Relaxed crystal structures

SrAgBi2 (I4/mmm), relaxed in r2SCAN+rVV10:
{"group": "I4/mmm", "cell": {"a": 4.692, "c": 21.027}, "sites": [["Sr", "4e", 0, 0, 0.1268], ["Ag", "4d", 0, 0.5, 0.25], ["Bi", "4c", 0, 0.5, 0], ["Bi", "4e", 0, 0, 0.3331]]}

Cs3Ag3Bi2 (I-43m), relaxed in r2SCAN+rVV10:
{"group": "I-43m", "cell": {"a": 10.662}, "sites": [["Cs", "12d", 0.25, 0.5, 0], ["Ag", "12e", 0.2003, 0, 0], ["Bi", "8c", 0.1869, 0.1869, 0.1869]]}

Cs3Ag3Bi2 (P-3m1), relaxed in r2SCAN+rVV10:
{"group": "P-3m1", "cell": {"a": 6.493, "c": 8.807}, "sites": [["Cs", "1b", 0, 0, 0.5], ["Cs", "2d", "1/3", "2/3", 0.6671], ["Ag", "3e", 0.5, 0, 0], ["Bi", "2d", "1/3", "2/3", 0.2368]]}

Cs3Ag3Bi2 (Cmcm), relaxed in r2SCAN+rVV10:
{"group": "Cmcm", "cell": {"a": 21.568, "b": 8.063, "c": 7.077}, "sites": [["Cs", "8g", 0.1948, 0.6905, 0.25], ["Cs", "4c", 0, 0.6519, 0.25], ["Ag", "8e", 0.097, 0, 0], ["Ag", "4c", 0, 0.1383, 0.25], ["Bi", "8g", 0.1217, 0.258, 0.25]]}
